Relaxed structures from a DFT study of Al(CH3)I adsorbed on Al-terminated Al3Ti(110)

They can include metastable forms and reference structures, such as a clean host or a free molecule. Learned potentials proposed many of the starting structures, and made any amorphous part.

A slab (Al67CH3ITi18), relaxed in rev-vdW-DF2 with the first 48 atoms held:
90
Lattice="10.842 0 0 -2.7105 12.9145 0 0 0 25" pbc="T T F"
Al 1.355 2.152 6
Al 4.066 2.152 6
Al 6.776 2.152 6
Al 9.487 2.152 6
Al -1.355 6.457 6
Al 1.355 6.457 6
Al 4.066 6.457 6
Al 6.776 6.457 6
Al -1.355 10.762 6
Al 1.355 10.762 6
Al 4.066 10.762 6
Al 6.776 10.762 6
Al 0 0 7.355
Ti 2.711 0 7.355
Al 5.421 0 7.355
Ti 8.132 0 7.355
Ti 0 4.305 7.355
Al 2.71 4.305 7.355
Ti 5.421 4.305 7.355
Al 8.132 4.305 7.355
Al 0 8.61 7.355
Ti 2.711 8.61 7.355
Al 5.421 8.61 7.355
Ti 8.131 8.61 7.355
Al 1.355 2.152 8.71
Al 4.066 2.152 8.71
Al 6.776 2.152 8.71
Al 9.487 2.152 8.71
Al -1.355 6.457 8.71
Al 1.355 6.457 8.71
Al 4.066 6.457 8.71
Al 6.776 6.457 8.71
Al -1.355 10.762 8.71
Al 1.355 10.762 8.71
Al 4.066 10.762 8.71
Al 6.776 10.762 8.71
Ti 0 0 10.066
Al 2.711 0 10.066
Ti 5.421 0 10.066
Al 8.132 0 10.066
Al 0 4.305 10.066
Ti 2.71 4.305 10.066
Al 5.421 4.305 10.066
Ti 8.132 4.305 10.066
Ti 0 8.61 10.066
Al 2.711 8.61 10.066
Ti 5.421 8.61 10.066
Al 8.131 8.61 10.066
Al 1.35 2.154 11.41
Al 4.066 2.155 11.377
Al 6.776 2.151 11.411
Al 9.484 2.157 11.399
Al -1.355 6.463 11.379
Al 1.35 6.455 11.42
Al 4.059 6.456 11.411
Al 6.773 6.457 11.406
Al -1.354 10.763 11.41
Al 1.356 10.762 11.409
Al 4.068 10.758 11.409
Al 6.775 10.763 11.406
Ti 2.72 0.006 12.771
Ti -0.018 4.297 12.798
Ti 5.416 4.303 12.78
Ti 2.705 8.601 12.793
Ti 8.123 8.617 12.781
Ti 5.421 12.911 12.778
Al 2.71 4.271 12.923
Al 8.107 4.312 12.929
Al 0.012 0.017 12.981
Al -0.003 8.61 12.976
Al 5.412 8.611 12.968
Al 2.717 12.896 12.962
Al 4.098 2.144 14.021
Al 9.438 2.111 14.024
Al 9.432 6.506 13.997
Al 1.396 2.128 14.146
Al 6.77 2.155 14.066
Al 1.359 6.441 14.067
Al 4.055 6.441 14.066
Al 6.75 6.455 14.058
Al -1.351 10.774 14.064
Al 1.345 10.766 14.064
Al 4.063 10.76 14.066
Al 6.777 10.764 14.058
Al -0.235 4.254 15.466
H 8.583 5.201 16.802
I 1.673 2.666 16.858
C 9.546 4.735 17.066
H 9.34 3.839 17.672
H -0.737 5.443 17.698

A slab (Al67CH3ITi18), relaxed in rev-vdW-DF2 with the first 48 atoms held:
90
Lattice="10.842 0 0 -2.7105 12.9145 0 0 0 25" pbc="T T F"
Al 1.355 2.152 6
Al 4.066 2.152 6
Al 6.776 2.152 6
Al 9.487 2.152 6
Al -1.355 6.457 6
Al 1.355 6.457 6
Al 4.066 6.457 6
Al 6.776 6.457 6
Al -1.355 10.762 6
Al 1.355 10.762 6
Al 4.066 10.762 6
Al 6.776 10.762 6
Al 0 0 7.355
Ti 2.711 0 7.355
Al 5.421 0 7.355
Ti 8.132 0 7.355
Ti 0 4.305 7.355
Al 2.71 4.305 7.355
Ti 5.421 4.305 7.355
Al 8.132 4.305 7.355
Al 0 8.61 7.355
Ti 2.711 8.61 7.355
Al 5.421 8.61 7.355
Ti 8.131 8.61 7.355
Al 1.355 2.152 8.71
Al 4.066 2.152 8.71
Al 6.776 2.152 8.71
Al 9.487 2.152 8.71
Al -1.355 6.457 8.71
Al 1.355 6.457 8.71
Al 4.066 6.457 8.71
Al 6.776 6.457 8.71
Al -1.355 10.762 8.71
Al 1.355 10.762 8.71
Al 4.066 10.762 8.71
Al 6.776 10.762 8.71
Ti 0 0 10.066
Al 2.711 0 10.066
Ti 5.421 0 10.066
Al 8.132 0 10.066
Al 0 4.305 10.066
Ti 2.71 4.305 10.066
Al 5.421 4.305 10.066
Ti 8.132 4.305 10.066
Ti 0 8.61 10.066
Al 2.711 8.61 10.066
Ti 5.421 8.61 10.066
Al 8.131 8.61 10.066
Al 1.354 2.153 11.409
Al 4.064 2.151 11.41
Al 6.777 2.152 11.406
Al 9.485 2.157 11.409
Al -1.348 6.459 11.411
Al 1.36 6.46 11.42
Al 4.066 6.452 11.379
Al 6.779 6.457 11.406
Al -1.355 10.76 11.378
Al 1.36 10.761 11.41
Al 4.069 10.757 11.399
Al 6.777 10.764 11.41
Ti 8.131 0.005 12.777
Ti 0.005 4.314 12.793
Ti 5.429 4.297 12.781
Ti 2.729 8.618 12.799
Ti 8.136 8.612 12.78
Ti -0.01 12.909 12.772
Al 0 8.643 12.923
Al 5.446 8.603 12.928
Al 10.835 0.019 12.962
Al 2.712 4.305 12.976
Al 8.14 4.304 12.968
Al 2.698 12.898 12.981
Al 4.119 6.409 13.998
Al -1.389 10.771 14.021
Al 4.114 10.806 14.023
Al 1.364 2.15 14.064
Al 4.061 2.141 14.064
Al 6.774 2.151 14.058
Al 9.489 2.155 14.066
Al -1.345 6.474 14.066
Al 1.351 6.475 14.067
Al 6.801 6.46 14.058
Al 1.313 10.786 14.147
Al 6.782 10.76 14.065
Al 2.955 8.664 15.467
H 5.002 7.747 16.796
I 1.045 10.241 16.86
C 4.028 8.19 17.062
H 3.484 7.465 17.688
H 4.213 9.085 17.675

A slab (Al67CH3ITi18), relaxed in rev-vdW-DF2 with the first 48 atoms held:
90
Lattice="10.842 0 0 -2.7105 12.9145 0 0 0 25" pbc="T T F"
Al 1.355 2.152 6
Al 4.066 2.152 6
Al 6.776 2.152 6
Al 9.487 2.152 6
Al -1.355 6.457 6
Al 1.355 6.457 6
Al 4.066 6.457 6
Al 6.776 6.457 6
Al -1.355 10.762 6
Al 1.355 10.762 6
Al 4.066 10.762 6
Al 6.776 10.762 6
Al 0 0 7.355
Ti 2.711 0 7.355
Al 5.421 0 7.355
Ti 8.132 0 7.355
Ti 0 4.305 7.355
Al 2.71 4.305 7.355
Ti 5.421 4.305 7.355
Al 8.132 4.305 7.355
Al 0 8.61 7.355
Ti 2.711 8.61 7.355
Al 5.421 8.61 7.355
Ti 8.131 8.61 7.355
Al 1.355 2.152 8.71
Al 4.066 2.152 8.71
Al 6.776 2.152 8.71
Al 9.487 2.152 8.71
Al -1.355 6.457 8.71
Al 1.355 6.457 8.71
Al 4.066 6.457 8.71
Al 6.776 6.457 8.71
Al -1.355 10.762 8.71
Al 1.355 10.762 8.71
Al 4.066 10.762 8.71
Al 6.776 10.762 8.71
Ti 0 0 10.066
Al 2.711 0 10.066
Ti 5.421 0 10.066
Al 8.132 0 10.066
Al 0 4.305 10.066
Ti 2.71 4.305 10.066
Al 5.421 4.305 10.066
Ti 8.132 4.305 10.066
Ti 0 8.61 10.066
Al 2.711 8.61 10.066
Ti 5.421 8.61 10.066
Al 8.131 8.61 10.066
Al 1.355 2.151 11.41
Al 4.063 2.158 11.399
Al 6.771 2.155 11.41
Al 9.487 2.155 11.377
Al 1.352 6.457 11.406
Al 4.066 6.463 11.379
Al 6.771 6.455 11.42
Al 9.48 6.455 11.411
Al -1.353 10.758 11.409
Al 1.354 10.763 11.406
Al 4.067 10.763 11.41
Al 6.777 10.762 11.409
Ti 8.142 0.006 12.772
Ti -0.005 4.303 12.78
Ti 5.403 4.297 12.798
Ti 2.703 8.618 12.781
Ti 8.127 8.601 12.793
Ti 0 12.911 12.777
Al 2.686 4.312 12.928
Al 8.131 4.271 12.923
Al 5.433 0.017 12.981
Al -0.008 8.61 12.969
Al 5.419 8.61 12.976
Al -2.703 12.896 12.962
Al 4.017 2.11 14.023
Al 9.52 2.144 14.02
Al 4.012 6.507 13.997
Al 6.818 2.129 14.147
Al 1.349 2.156 14.066
Al 6.781 6.44 14.067
Al 9.476 6.441 14.066
Al 1.33 6.455 14.059
Al -1.358 10.76 14.066
Al 1.357 10.764 14.058
Al 4.071 10.774 14.064
Al 6.767 10.765 14.064
Al 5.179 4.252 15.467
H 3.133 5.164 16.791
I 7.09 2.673 16.86
C 4.105 4.723 17.062
H 3.919 3.828 17.675
H 4.646 5.451 17.688

A slab (Al67CH3ITi18), relaxed in rev-vdW-DF2 with the first 48 atoms held:
90
Lattice="10.842 0 0 -2.7105 12.9145 0 0 0 25" pbc="T T F"
Al 1.355 2.152 6
Al 4.066 2.152 6
Al 6.776 2.152 6
Al 9.487 2.152 6
Al -1.355 6.457 6
Al 1.355 6.457 6
Al 4.066 6.457 6
Al 6.776 6.457 6
Al -1.355 10.762 6
Al 1.355 10.762 6
Al 4.066 10.762 6
Al 6.776 10.762 6
Al 0 0 7.355
Ti 2.711 0 7.355
Al 5.421 0 7.355
Ti 8.132 0 7.355
Ti 0 4.305 7.355
Al 2.71 4.305 7.355
Ti 5.421 4.305 7.355
Al 8.132 4.305 7.355
Al 0 8.61 7.355
Ti 2.711 8.61 7.355
Al 5.421 8.61 7.355
Ti 8.131 8.61 7.355
Al 1.355 2.152 8.71
Al 4.066 2.152 8.71
Al 6.776 2.152 8.71
Al 9.487 2.152 8.71
Al -1.355 6.457 8.71
Al 1.355 6.457 8.71
Al 4.066 6.457 8.71
Al 6.776 6.457 8.71
Al -1.355 10.762 8.71
Al 1.355 10.762 8.71
Al 4.066 10.762 8.71
Al 6.776 10.762 8.71
Ti 0 0 10.066
Al 2.711 0 10.066
Ti 5.421 0 10.066
Al 8.132 0 10.066
Al 0 4.305 10.066
Ti 2.71 4.305 10.066
Al 5.421 4.305 10.066
Ti 8.132 4.305 10.066
Ti 0 8.61 10.066
Al 2.711 8.61 10.066
Ti 5.421 8.61 10.066
Al 8.131 8.61 10.066
Al 6.773 2.149 11.405
Al 1.354 2.153 11.41
Al 4.065 2.153 11.408
Al 9.487 2.153 11.41
Al -1.355 6.459 11.378
Al 1.36 6.458 11.413
Al 4.068 6.463 11.397
Al 6.777 6.456 11.409
Al -1.349 10.761 11.409
Al 1.36 10.758 11.416
Al 4.066 10.767 11.382
Al 6.779 10.763 11.408
Ti 8.139 0.005 12.78
Ti -0.011 4.311 12.772
Ti 5.419 4.301 12.779
Ti 2.729 8.603 12.799
Ti 8.136 8.607 12.78
Ti 0.007 12.908 12.794
Al 0 8.574 12.922
Al 5.445 8.619 12.927
Al 0.01 0.005 12.973
Al 2.698 4.321 12.982
Al 8.123 4.287 12.96
Al 2.712 12.909 12.969
Al 4.11 6.417 14.022
Al 9.453 6.447 14.022
Al 4.123 10.812 13.999
Al 1.354 2.163 14.066
Al 4.065 2.15 14.061
Al 6.775 2.15 14.061
Al 9.494 2.159 14.065
Al 6.781 6.463 14.063
Al -1.345 10.747 14.065
Al 1.351 10.742 14.064
Al 6.803 10.761 14.061
Al 1.312 6.431 14.15
Al 2.955 8.56 15.469
H 5.019 9.438 16.789
I 1.035 6.995 16.861
C 4.032 9.033 17.062
H 4.185 8.146 17.696
H 3.51 9.79 17.669

A slab (Al67CH3ITi18), relaxed in rev-vdW-DF2 with the first 48 atoms held:
90
Lattice="10.842 0 0 -2.7105 12.9145 0 0 0 25" pbc="T T F"
Al 1.355 2.152 6
Al 4.066 2.152 6
Al 6.776 2.152 6
Al 9.487 2.152 6
Al -1.355 6.457 6
Al 1.355 6.457 6
Al 4.066 6.457 6
Al 6.776 6.457 6
Al -1.355 10.762 6
Al 1.355 10.762 6
Al 4.066 10.762 6
Al 6.776 10.762 6
Al 0 0 7.355
Ti 2.711 0 7.355
Al 5.421 0 7.355
Ti 8.132 0 7.355
Ti 0 4.305 7.355
Al 2.71 4.305 7.355
Ti 5.421 4.305 7.355
Al 8.132 4.305 7.355
Al 0 8.61 7.355
Ti 2.711 8.61 7.355
Al 5.421 8.61 7.355
Ti 8.131 8.61 7.355
Al 1.355 2.152 8.71
Al 4.066 2.152 8.71
Al 6.776 2.152 8.71
Al 9.487 2.152 8.71
Al -1.355 6.457 8.71
Al 1.355 6.457 8.71
Al 4.066 6.457 8.71
Al 6.776 6.457 8.71
Al -1.355 10.762 8.71
Al 1.355 10.762 8.71
Al 4.066 10.762 8.71
Al 6.776 10.762 8.71
Ti 0 0 10.066
Al 2.711 0 10.066
Ti 5.421 0 10.066
Al 8.132 0 10.066
Al 0 4.305 10.066
Ti 2.71 4.305 10.066
Al 5.421 4.305 10.066
Ti 8.132 4.305 10.066
Ti 0 8.61 10.066
Al 2.711 8.61 10.066
Ti 5.421 8.61 10.066
Al 8.131 8.61 10.066
Al 1.355 2.154 11.412
Al 4.068 2.155 11.411
Al 6.779 2.156 11.398
Al 9.484 2.157 11.39
Al -1.356 6.457 11.404
Al 1.355 6.457 11.407
Al 4.063 6.458 11.404
Al 6.778 6.46 11.404
Al -1.356 10.76 11.409
Al 1.357 10.759 11.407
Al 4.07 10.751 11.413
Al 6.774 10.754 11.405
Ti 2.711 0.003 12.791
Ti 0.005 4.315 12.781
Ti 5.422 4.323 12.79
Ti 2.699 8.607 12.759
Ti 8.139 8.61 12.762
Ti 5.424 12.903 12.822
Al 0.023 0.009 12.949
Al 5.417 8.628 12.899
Al 5.403 -0.001 12.951
Al 2.714 4.321 12.973
Al 8.131 4.329 12.966
Al -0.001 8.607 12.955
Al 6.748 2.195 14.025
Al 9.531 2.22 14.007
Al 1.371 2.163 14.069
Al 4.062 2.16 14.067
Al -1.358 6.474 14.059
Al 1.359 6.474 14.061
Al 4.066 6.49 14.06
Al 6.779 6.488 14.061
Al 4.024 10.704 14.133
Al 6.818 10.693 14.108
Al -1.34 10.758 14.062
Al 1.341 10.755 14.059
Al 8.237 0.043 15.402
I 5.314 10.072 16.618
C 8.411 0.704 17.252
H 8.492 1.803 17.281
H 9.305 0.278 17.733
H 7.539 0.404 17.854
